Relaxed structures from a DFT study of these cases:
- N on O's site near the interface of amorphous HfO2 on amorphous InGaZn4O7
- N on O's site with added H near the interface of amorphous HfO2 on amorphous InGaZn4O7

They can include metastable forms and reference structures, such as a clean host or a free molecule. Learned potentials proposed many of the starting structures, and made any amorphous part.

A periodic cell (Ga11Hf40In11NO156Zn44, charge +3), relaxed in r2SCAN:
263
Lattice="11 0 0 0 11 0 0 0 26.5684" pbc="T T T"
O 4.442 8.594 0.08
O 2.984 6.45 0.618
O 10.99 7.138 0.598
In 1.56 2.5 0.813
O 6.836 8.966 0.862
O 9.729 9.531 0.873
Zn 0.181 10.806 1.01
Zn 7.359 7.083 1.075
O 6.195 5.528 1.3
Zn 2.848 8.363 1.292
Zn 5.859 1.772 1.434
O 1.353 4.461 1.422
O 1.855 9.939 1.497
O 5.173 10.944 1.542
In 7.995 10.541 1.565
Zn 4.418 5.926 1.915
O 10.863 1.576 1.996
Zn 10.144 8.017 2.162
Zn 3.334 10.985 2.199
O 7.763 1.442 2.325
Zn 5.601 9.127 2.41
O 2.639 1.801 2.467
O 5.309 3.253 2.539
O 8.872 4.068 2.635
Zn 6.9 4.274 2.638
O 8.455 7.234 2.743
O 4.296 7.8 2.74
Ga 9.297 2.311 2.778
Zn 1.527 5.153 3.143
O 3.441 5.444 3.648
O 7.041 9.931 3.581
Zn 0.976 1.731 3.653
In 3.715 3.158 3.762
O 0.141 6.268 3.908
In 8.957 5.648 4.041
O 10.26 9.066 3.954
O 3.916 10.475 4.087
Zn 5.728 0.1 4.43
O 1.698 3.427 4.433
Ga 3.732 7.174 4.387
O 9.913 1.779 4.535
Zn 8.179 8.66 4.453
O 7.002 4.796 4.573
O 2.176 8.24 4.622
Ga 0.383 7.849 4.828
Zn 10.074 10.838 4.832
O 5.013 1.959 5.01
O 1.181 0.233 5.077
Ga 2.628 9.965 5.224
Zn 6.387 3.232 5.42
Zn 0.759 4.669 5.629
O 8.113 7.127 5.594
O 9.795 4.819 5.825
O 4.89 7.315 5.788
Zn 6.388 6.052 6
Zn 9.461 2.92 6.146
O 8.828 10.198 6.208
Ga 1.093 1.431 6.53
O 5.892 10.735 6.469
O 0.02 7.882 6.634
Zn 4.594 1.262 6.756
O 7.676 2.274 6.775
O 5.27 4.4 6.782
O 1.927 5.782 6.78
Zn 5.126 8.902 6.904
Ga 7.61 0.342 6.985
O 0.383 3.045 6.985
O 3.045 9.394 6.984
Zn 3.597 5.043 7.248
In 9.292 6.469 7.167
O 2.733 1.097 7.303
O 10.798 0.491 7.538
Zn 10.243 9.481 7.541
Zn 1.856 7.654 7.723
O 7.461 5.503 7.955
Zn 0.937 4.548 8.227
In 6.484 3.616 8.399
O 5.101 2.021 8.503
Ga 2.457 10.543 8.451
O 6.024 8.353 8.56
O 10.489 5.635 8.676
O 7.597 0.148 8.832
O 9.192 8.129 8.841
O 2.672 4.173 8.925
O 1.005 9.381 8.852
Ga 0.066 1.127 9.204
Zn 3.234 2.358 9.223
O 3.182 7.208 9.176
Zn 5.659 0.497 9.518
O 3.972 10.475 9.541
O 10.294 2.971 9.599
In 6.588 6.448 9.592
O 1.797 1.029 9.75
Zn 4.437 8.549 9.858
In 7.546 9.273 9.869
O 5.263 4.865 9.985
Ga 9.954 6.754 9.99
O 7.268 3.037 10.404
O 10.066 0.334 10.502
In 3.218 5.571 10.455
Zn 8.016 1.226 10.643
N 10.198 3.194 10.823
In 0.025 9.368 10.755
O 8.44 6.063 10.85
O 3.873 2.2 11.147
O 0.319 7.262 11.096
O 6.327 7.888 11.069
O 6.584 10.934 11.182
Zn 5.498 3.391 11.375
Zn 8.531 4.213 11.44
O 8.988 8.937 11.436
In 3.322 0.118 11.576
O 4.105 9.109 11.809
O 1.851 4.731 11.92
Zn 10.596 1.617 12.032
O 1.547 10.014 12.019
Zn 2.417 2.913 12.224
O 3.888 6.513 12.273
Zn 2.444 8.216 12.251
Zn 8.312 7.324 12.459
O 8.773 1.373 12.55
Zn 0.508 5.932 12.717
Ga 5.2 7.823 12.659
Zn 8.723 10.38 12.659
Zn 6.179 0.13 13.107
O 1.126 1.662 13.059
O 5.18 4.011 13.192
O 4.273 0.545 13.445
O 8.32 4.147 13.378
O 6.678 7.05 13.529
Zn 3.513 5.107 13.624
O 9.767 6.589 13.671
O 1.536 7.374 13.663
Zn 6.595 5.056 13.887
O 10.234 9.924 13.886
Zn 1.019 10.803 13.89
O 7.362 9.865 14.041
O 6.593 1.845 14.065
Ga 8.329 2.413 14.153
O 2.956 3.117 14.185
Zn 10.783 8.124 14.374
O 10.912 4.171 14.584
O 4.623 8.324 14.56
Hf 4.809 2.344 14.751
Hf 1.155 2.695 15.01
O 2.228 9.761 15.005
Zn 4.139 10.268 14.979
Hf 9.351 5.228 15.245
O 9.495 1.457 15.259
O 3.117 5.756 15.431
Hf 2.586 7.703 15.435
Hf 8.854 10.291 15.474
O 7.312 5.803 15.601
Hf 6.55 7.76 15.578
O 1.056 0.891 15.743
O 8.27 3.601 15.999
O 8.486 8.301 16.008
O 4.743 0.803 16.14
O 5.09 3.826 16.062
O 0.697 7.663 16.112
O 7.604 0.444 16.544
O 10.416 9.827 16.631
O 1.944 3.335 16.758
O 5.883 9.174 16.922
O 9.778 5.943 17.046
O 5.423 6.636 16.962
Hf 1.421 10.318 17.01
Hf 3.416 4.712 17.184
O 2.985 8.816 17.164
Hf 8.847 2.031 17.255
Hf 6.672 4.693 17.363
Hf 10.26 7.893 17.542
Hf 5.913 0.134 17.689
O 10.287 3.46 18.043
O 2.1 0.728 18.194
Hf 4.54 7.981 18.194
O 10.297 0.93 18.256
O 7.354 2.946 18.281
O 3.034 6.332 18.343
Hf 0.992 2.318 18.499
O 4.964 4.354 18.499
O 7.718 5.837 18.7
O 0.56 9.232 18.689
O 8.836 8.671 18.87
O 7.594 0.389 18.978
O 4.818 9.928 18.98
O 2.37 3.88 19.149
O 0.2 6.637 19.121
O 5.202 1.552 19.214
Hf 9.598 5.094 19.156
Hf 9.393 10.61 19.604
O 5.671 7.44 19.822
Hf 4.255 3.299 20.085
Hf 1.829 5.691 20.103
Hf 7.268 2.042 20.339
Hf 7.714 7.701 20.265
O 8.694 3.657 20.39
O 0.674 2.057 20.483
Hf 1.211 8.921 20.526
Hf 4.449 0.047 20.576
O 2.75 7.567 20.687
O 2.49 10.423 20.655
O 9.044 1.163 20.838
O 10.971 4.683 20.75
O 9.005 6.402 20.91
O 5.955 3.484 21.093
O 10.915 10.416 21.055
O 3.419 1.761 21.163
O 3.55 4.958 21.219
O 8.401 9.533 21.252
O 6.247 0.555 21.435
Hf 10.064 2.777 21.577
Hf 4.744 7.403 21.685
Hf 1.648 0.87 21.87
O 4.79 9.473 21.863
O 0.003 7.95 22.034
O 6.777 7.987 22.139
O 1.422 5.887 22.33
Hf 10.212 5.915 22.472
O 5.771 5.909 22.639
O 7.87 2.554 22.657
Hf 6.675 10.033 22.692
O 1.689 3.097 22.861
Hf 9.982 9.888 22.882
O 10.875 1.154 22.974
Hf 6.557 4.092 22.98
O 1.562 9.68 22.982
Hf 2.895 4.553 23.136
O 10.315 3.959 23.227
O 8.299 5.497 23.427
O 3.627 7.377 23.373
Hf 1.583 7.657 23.468
O 8.347 10.9 23.545
O 4.631 3.474 23.606
O 2.524 0.902 23.74
O 8.906 8.273 23.773
Hf 7.159 7.094 24.09
O 5.757 0.6 24.22
Hf 0.489 2.486 24.524
O 10.991 6.727 24.507
O 6.129 8.912 24.477
Hf 7.774 1.51 24.638
Hf 4.114 1.857 24.837
O 2.466 5.692 24.794
O 10.797 9.724 24.793
Zn 9.132 4.177 24.922
O 7.199 3.578 24.966
Hf 1.881 10.418 24.978
O 9.548 2.103 25.147
O 5.656 6.107 25.239
O 2.16 8.404 25.295
Hf 3.963 7.13 25.432
O 2.399 2.943 25.483
O 10.975 4.14 25.743
Hf 9.886 8.115 25.657
O 3.691 0.024 25.796
O 8.238 6.993 25.898
O 0.875 0.9 26.029
Hf 5.591 10.181 26.033
O 7.288 0.408 26.308
Zn 5.93 4.384 26.257
O 5.11 2.603 26.382
Hf 1.104 5.669 26.372

A periodic cell (Ga11Hf40In11NO156Zn44, charge +3, net moment 2 μB), relaxed in r2SCAN:
263
Lattice="11 0 0 0 11 0 0 0 26.5684" pbc="T T T"
O 4.449 8.605 0.033
O 2.99 6.448 0.591
O 10.983 7.137 0.593
In 1.494 2.564 0.802
O 6.809 8.974 0.876
O 9.708 9.514 0.91
Zn 0.106 10.84 0.988
Zn 7.324 7.099 1.077
Zn 2.847 8.378 1.239
O 1.88 10.004 1.19
O 6.167 5.54 1.301
Zn 5.845 1.798 1.442
O 1.331 4.512 1.432
O 5.178 10.967 1.504
In 7.973 10.539 1.586
Zn 4.385 5.928 1.918
O 10.809 1.592 1.993
Zn 3.31 0.038 2.062
Zn 10.118 7.961 2.182
O 7.725 1.454 2.325
O 2.591 1.824 2.433
Zn 5.553 9.16 2.415
O 5.265 3.275 2.542
O 8.839 4.091 2.64
Zn 6.864 4.289 2.644
O 4.234 7.828 2.71
Ga 9.251 2.333 2.781
O 8.392 7.251 2.77
Zn 1.452 5.202 3.162
Zn 0.939 1.746 3.631
O 3.385 5.474 3.642
O 7.001 9.949 3.59
In 3.657 3.181 3.747
O 0.062 6.399 3.786
O 10.203 9.124 3.947
O 3.882 10.536 3.965
In 8.931 5.668 4.053
Zn 5.683 0.146 4.411
O 1.635 3.45 4.4
Ga 3.66 7.211 4.367
O 9.866 1.812 4.537
Zn 8.138 8.665 4.458
O 6.977 4.802 4.572
O 2.128 8.308 4.586
Ga 0.342 7.912 4.81
Zn 10.019 10.877 4.812
O 4.949 2.017 5.038
O 1.164 0.277 5.059
Ga 2.638 10.028 5.158
Zn 6.301 3.296 5.484
O 8.054 7.138 5.638
Zn 0.781 4.637 5.682
O 4.85 7.385 5.735
O 9.816 4.866 5.824
Zn 6.322 6.12 5.898
Zn 9.411 2.967 6.127
O 8.808 10.238 6.214
O 5.888 10.768 6.438
Ga 1.062 1.442 6.523
O 10.929 7.908 6.596
Zn 4.55 1.242 6.762
O 7.649 2.31 6.786
O 1.923 5.759 6.757
O 5.32 4.581 6.875
Zn 5.108 8.939 6.899
O 3.163 9.599 6.888
Ga 7.586 0.379 6.982
O 0.317 3.037 7.001
In 9.282 6.484 7.202
O 2.694 1.21 7.34
Zn 3.65 5.302 7.438
Zn 10.197 9.506 7.527
O 10.804 0.488 7.568
Zn 1.485 7.394 7.929
O 7.665 5.402 8.146
Zn 0.947 4.451 8.274
In 6.499 3.618 8.425
Ga 2.444 10.543 8.387
O 5.116 2.021 8.493
O 10.813 5.939 8.63
O 5.983 8.296 8.586
O 7.571 0.13 8.825
O 1.037 9.317 8.801
O 9.184 8.132 8.859
O 2.691 4.143 8.975
O 3.198 7 9.025
Ga 0.073 1.206 9.201
Zn 3.228 2.317 9.208
Zn 5.644 0.482 9.507
O 3.967 10.434 9.485
In 6.661 6.417 9.636
O 1.785 0.958 9.75
O 10.605 3.117 9.679
Zn 4.314 8.469 9.711
In 7.527 9.26 9.872
O 5.314 4.844 10.028
Ga 10.063 6.814 10.053
O 7.278 2.997 10.438
O 10.034 0.433 10.482
In 3.247 5.492 10.508
Zn 8.013 1.194 10.646
In 0.038 9.469 10.707
N 10.331 3.341 10.892
O 8.604 6.011 10.885
O 3.884 2.123 11.134
O 0.469 7.407 11.079
O 6.484 7.832 11.143
O 6.557 10.899 11.182
Zn 5.493 3.326 11.391
O 9.035 8.949 11.408
In 3.371 0.009 11.547
Zn 8.476 4.17 11.485
O 4.013 8.937 11.659
O 1.944 4.674 12.039
O 1.545 10.028 12.031
Zn 10.492 1.54 12.113
Zn 2.274 8.075 12.098
Zn 2.435 2.812 12.228
O 3.926 6.432 12.275
Zn 8.282 7.303 12.441
O 8.701 1.297 12.602
Ga 5.172 7.778 12.623
Zn 8.692 10.296 12.693
O 1.045 1.692 13.048
Zn 6.207 0.107 13.126
Zn 0.562 5.643 13.075
O 5.165 3.938 13.213
O 4.289 0.469 13.42
O 8.308 4.108 13.411
O 6.639 6.995 13.539
Zn 3.487 5.037 13.614
O 9.716 6.598 13.707
O 1.534 7.296 13.665
Zn 6.558 5.025 13.908
O 10.236 9.92 13.905
Zn 1.045 10.787 13.873
O 6.582 1.8 14.115
O 7.345 9.792 14.079
Ga 8.307 2.383 14.206
O 2.922 3.01 14.217
Zn 10.802 8.103 14.332
O 10.978 4.281 14.514
O 4.619 8.312 14.52
Hf 4.789 2.311 14.776
Hf 1.099 2.665 15.022
O 2.232 9.72 14.983
Zn 4.139 10.236 14.976
O 9.58 1.527 15.283
Hf 9.319 5.233 15.262
O 3.108 5.712 15.421
Hf 2.607 7.675 15.404
Hf 6.562 7.77 15.548
Hf 8.879 10.263 15.494
O 7.316 5.803 15.611
O 1.105 0.847 15.709
O 8.263 3.596 16.022
O 8.501 8.299 16.028
O 4.729 0.768 16.149
O 5.084 3.798 16.072
O 0.712 7.672 16.104
O 7.623 0.465 16.502
O 10.431 9.832 16.654
O 1.901 3.322 16.753
O 5.426 6.642 16.939
O 5.895 9.177 16.9
O 9.788 5.932 17.048
Hf 1.451 10.286 16.996
O 3.011 8.798 17.14
Hf 3.4 4.686 17.184
Hf 8.848 2.024 17.295
Hf 6.669 4.702 17.379
Hf 10.288 7.883 17.542
Hf 5.93 0.127 17.677
O 10.295 3.451 18.053
O 2.112 0.709 18.18
Hf 4.553 7.97 18.181
O 10.318 0.926 18.264
O 7.366 2.976 18.308
O 3.038 6.317 18.329
Hf 1 2.293 18.511
O 4.963 4.357 18.5
O 7.728 5.849 18.706
O 0.603 9.209 18.678
O 7.636 0.433 18.936
O 8.862 8.672 18.869
O 4.84 9.923 18.967
O 2.385 3.862 19.138
O 0.211 6.628 19.117
O 5.21 1.547 19.203
Hf 9.61 5.088 19.164
Hf 9.409 10.608 19.617
O 5.685 7.437 19.812
Hf 4.265 3.282 20.085
Hf 1.845 5.68 20.098
Hf 7.732 7.691 20.252
Hf 7.286 2.055 20.352
O 8.713 3.666 20.409
O 0.707 2.034 20.491
Hf 1.227 8.91 20.517
Hf 4.468 0.038 20.569
O -0.001 4.671 20.739
O 2.77 7.559 20.674
O 2.511 10.403 20.683
O 9.064 1.171 20.833
O 9.03 6.402 20.908
O 5.962 3.488 21.09
O 10.935 10.406 21.055
O 3.445 1.742 21.189
O 3.554 4.942 21.211
O 8.41 9.538 21.24
O 6.272 0.547 21.412
Hf 10.102 2.775 21.575
Hf 4.762 7.405 21.676
Hf 1.669 0.848 21.904
O 4.822 9.47 21.851
O 0.026 7.954 22.032
O 6.803 7.976 22.126
O 1.437 5.891 22.323
Hf 10.228 5.919 22.479
O 7.863 2.55 22.648
O 5.773 5.91 22.632
Hf 6.714 10.026 22.671
O 1.696 3.088 22.839
Hf 10.024 9.888 22.904
O 10.872 1.157 22.959
Hf 6.566 4.095 22.984
O 1.537 9.702 23.04
Hf 2.9 4.543 23.126
O 10.334 3.965 23.222
O 8.312 5.497 23.427
O 3.646 7.42 23.368
Hf 1.602 7.664 23.47
O 8.373 10.9 23.533
O 4.64 3.475 23.601
O 2.454 0.92 23.815
O 8.937 8.268 23.765
Hf 7.18 7.099 24.085
O 5.775 0.612 24.212
Hf 0.517 2.467 24.511
O 10.999 6.727 24.505
O 6.172 8.922 24.458
Hf 7.785 1.504 24.628
Hf 4.113 1.871 24.844
O 2.479 5.701 24.765
O 10.781 9.755 24.846
Zn 9.155 4.159 24.917
O 7.213 3.579 24.964
O 9.562 2.11 25.125
Hf 1.881 10.41 25.095
O 5.676 6.106 25.226
O 2.14 8.371 25.31
Hf 3.981 7.123 25.414
O 2.418 2.972 25.486
O 0.006 4.128 25.746
Hf 9.888 8.121 25.67
O 3.726 0.042 25.788
O 8.229 7.02 25.908
O 0.852 0.948 26.047
Hf 5.619 10.19 26.01
O 7.328 0.39 26.294
Zn 5.943 4.392 26.252
Hf 1.113 5.691 26.349
O 5.125 2.613 26.377

A periodic cell (Ga11Hf40In11NO156Zn44, charge +1), relaxed in r2SCAN:
263
Lattice="11 0 0 0 11 0 0 0 26.5684" pbc="T T T"
O 4.402 8.582 0.072
O 2.949 6.438 0.613
O 10.951 7.108 0.569
In 1.47 2.544 0.792
O 6.754 8.955 0.913
O 9.689 9.486 0.912
Zn 0.096 10.812 1.008
Zn 7.289 7.087 1.091
O 6.128 5.528 1.319
Zn 2.829 8.358 1.329
O 1.845 9.971 1.29
Zn 5.836 1.776 1.439
O 1.284 4.49 1.438
O 5.144 10.953 1.502
In 7.954 10.506 1.592
O 10.802 1.586 1.985
Zn 4.366 5.969 1.961
Zn 3.283 0.043 2.083
Zn 10.128 7.923 2.184
O 7.724 1.437 2.302
O 2.573 1.838 2.432
Zn 5.501 9.152 2.478
O 5.287 3.231 2.57
O 8.826 4.093 2.625
Zn 6.848 4.296 2.673
Ga 9.239 2.332 2.762
O 8.374 7.247 2.758
O 4.19 7.81 2.802
Zn 1.411 5.178 3.191
O 3.376 5.447 3.638
O 6.987 9.959 3.595
Zn 0.917 1.798 3.65
O 0.049 6.494 3.661
In 3.653 3.185 3.751
O 10.18 9.163 3.928
In 8.95 5.674 4.04
O 3.903 10.573 3.967
Zn 5.697 0.183 4.43
O 1.634 3.493 4.403
Zn 8.144 8.674 4.432
O 9.862 1.835 4.514
Ga 3.578 7.136 4.5
O 7.003 4.808 4.595
O 2.118 8.364 4.552
Ga 0.341 7.951 4.772
Zn 10.038 10.904 4.807
O 1.177 0.308 5.059
O 4.948 2.035 5.058
Ga 2.651 10.056 5.149
Zn 6.299 3.314 5.511
O 8.076 7.156 5.609
O 4.905 7.414 5.731
O 9.913 4.917 5.782
Zn 0.938 4.676 5.857
Zn 6.352 6.122 5.952
Zn 9.46 3.022 6.106
O 8.855 10.281 6.226
O 2.178 6.036 6.413
O 5.927 10.8 6.443
Ga 1.084 1.44 6.555
O 10.938 7.934 6.555
Zn 4.574 1.254 6.791
O 7.69 2.345 6.773
O 0.363 3.064 6.92
O 5.32 4.567 6.897
Zn 5.136 8.965 6.894
O 3.187 9.641 6.875
Ga 7.63 0.415 6.984
In 9.327 6.511 7.148
O 2.724 1.246 7.357
Zn 3.63 5.308 7.44
Zn 10.257 9.528 7.53
O 10.927 0.443 7.635
Zn 1.552 7.373 7.85
O 7.66 5.456 8.055
In 6.55 3.625 8.44
Ga 2.441 10.56 8.396
O 5.128 2.052 8.514
O 10.914 5.946 8.528
O 6.036 8.329 8.58
Zn 0.664 4.169 8.656
O 7.623 0.157 8.818
O 9.242 8.14 8.845
O 1.115 9.236 8.807
O 2.591 4.197 8.907
O 3.25 7.017 9.016
Zn 3.215 2.37 9.19
Ga 0.049 1.233 9.29
O 4.015 10.47 9.44
Zn 5.708 0.513 9.502
O 10.38 2.954 9.466
In 6.689 6.427 9.614
Zn 4.359 8.511 9.686
O 1.817 0.936 9.766
In 7.59 9.288 9.881
O 5.309 4.876 10.003
Ga 10.058 6.729 9.964
O 7.276 3.021 10.436
O 10.081 0.304 10.531
In 3.267 5.499 10.478
Zn 8.109 1.252 10.639
In 0.062 9.385 10.676
O 8.581 5.999 10.81
N 10.566 3.431 10.945
O 3.814 2.241 11.141
O 0.434 7.269 11.067
O 6.547 7.841 11.129
O 6.624 10.928 11.162
Zn 5.524 3.361 11.384
Zn 8.784 4.095 11.416
O 9.07 8.914 11.436
In 3.39 0.104 11.476
O 4.168 9.067 11.637
O 1.626 9.968 11.94
Zn 10.555 1.817 12.015
O 2.038 4.771 12.113
Zn 2.488 8.141 12.102
Zn 2.295 2.848 12.244
O 3.949 6.554 12.226
Zn 8.308 7.276 12.385
O 8.769 1.29 12.58
Zn 0.531 5.929 12.649
Ga 5.256 7.85 12.594
Zn 8.78 10.335 12.666
Zn 6.238 0.12 13.09
O 1.027 1.593 13.222
O 5.17 4.008 13.194
O 4.313 0.517 13.375
O 8.339 4.128 13.402
O 6.67 7.041 13.545
Zn 3.489 5.104 13.582
O 9.794 6.555 13.63
O 1.559 7.462 13.607
Zn 1.038 10.692 13.697
Zn 6.61 5.04 13.873
O 10.261 9.898 13.926
O 6.593 1.828 14.074
Ga 8.332 2.372 14.098
O 7.381 9.837 14.077
O 2.945 3.025 14.204
Zn 10.775 8.083 14.355
O 4.605 8.4 14.5
Hf 4.809 2.361 14.741
O 10.945 4.167 14.657
Zn 4.135 10.319 14.947
Hf 1.14 2.682 15.071
O 2.164 9.975 15.075
Hf 9.354 5.223 15.227
O 9.475 1.448 15.25
Hf 2.616 7.766 15.341
O 3.156 5.835 15.393
Hf 8.882 10.285 15.499
O 7.328 5.811 15.603
Hf 6.583 7.769 15.557
O 8.285 3.63 16.05
O 5.128 3.848 16.036
O 8.517 8.285 16.018
O 4.748 0.817 16.134
O 0.729 7.674 16.071
O 0.887 1.199 16.328
O 7.651 0.414 16.621
O 10.44 9.838 16.68
O 2.043 3.443 16.754
O 5.416 6.624 16.935
O 5.913 9.165 16.919
O 9.804 5.938 17.034
O 3.036 8.813 17.085
Hf 1.447 10.333 17.081
Hf 8.9 2.044 17.242
Hf 3.485 4.795 17.157
Hf 6.71 4.652 17.348
Hf 10.316 7.87 17.534
Hf 5.914 0.121 17.695
O 10.333 3.441 18.034
Hf 4.551 7.972 18.168
O 7.361 2.871 18.276
O 2.216 0.618 18.383
O 10.228 0.904 18.358
Hf 1.067 2.237 18.361
O 3.063 6.348 18.392
O 4.99 4.332 18.491
O 7.735 5.799 18.689
O 0.702 9.125 18.652
O 8.901 8.619 18.904
O 4.793 9.909 18.964
O 7.491 0.287 19.08
Hf 9.622 5.062 19.137
O 0.205 6.594 19.12
O 5.179 1.538 19.218
O 2.372 3.843 19.164
Hf 9.317 10.598 19.637
O 5.671 7.421 19.816
Hf 4.239 3.268 20.062
Hf 1.824 5.639 20.117
Hf 7.716 7.661 20.267
O 0.683 2.009 20.426
Hf 7.243 2.019 20.367
O 8.704 3.614 20.373
Hf 1.194 8.878 20.536
Hf 4.427 0.019 20.571
O 10.974 4.655 20.74
O 2.715 7.52 20.762
O 2.495 10.349 20.766
O 9.004 1.136 20.89
O 8.986 6.349 20.92
O 10.886 10.361 21.037
O 5.936 3.477 21.09
O 3.418 1.731 21.182
O 3.541 4.922 21.237
O 8.365 9.492 21.278
O 6.199 0.539 21.468
Hf 10.11 2.741 21.518
Hf 4.729 7.36 21.681
O 4.802 9.426 21.837
Hf 1.632 0.859 21.855
O 10.99 7.893 22.02
O 6.771 7.931 22.144
O 1.404 5.826 22.345
Hf 10.192 5.875 22.484
O 7.786 2.513 22.673
O 5.737 5.877 22.659
Hf 6.67 9.989 22.68
O 1.653 3.047 22.818
O 10.846 1.127 22.942
Hf 9.989 9.85 22.899
Hf 6.516 4.055 23.002
O 1.445 9.645 23.048
Hf 2.865 4.493 23.141
O 10.29 3.912 23.198
O 3.632 7.404 23.39
O 8.28 5.461 23.455
Hf 1.582 7.612 23.457
O 8.335 10.864 23.543
O 4.602 3.426 23.607
O 2.439 0.87 23.78
O 8.907 8.23 23.767
Hf 7.138 7.067 24.098
O 5.73 0.581 24.243
Hf 0.466 2.437 24.496
O 10.971 6.7 24.497
O 6.134 8.894 24.478
Hf 7.744 1.471 24.626
Hf 4.073 1.82 24.849
O 2.458 5.672 24.776
Zn 9.111 4.126 24.91
O 10.721 9.75 24.86
O 7.166 3.546 24.992
O 9.523 2.08 25.126
Hf 1.826 10.378 25.051
O 5.634 6.085 25.25
O 2.103 8.351 25.299
Hf 3.939 7.111 25.44
O 2.37 2.947 25.453
O 10.967 4.107 25.727
Hf 9.857 8.098 25.668
O 3.666 0.001 25.794
O 8.189 7.014 25.92
O 0.828 0.918 26.04
Hf 5.573 10.162 26.041
O 7.293 0.357 26.301
Zn 5.893 4.367 26.278
O 5.056 2.591 26.392
Hf 1.084 5.662 26.356
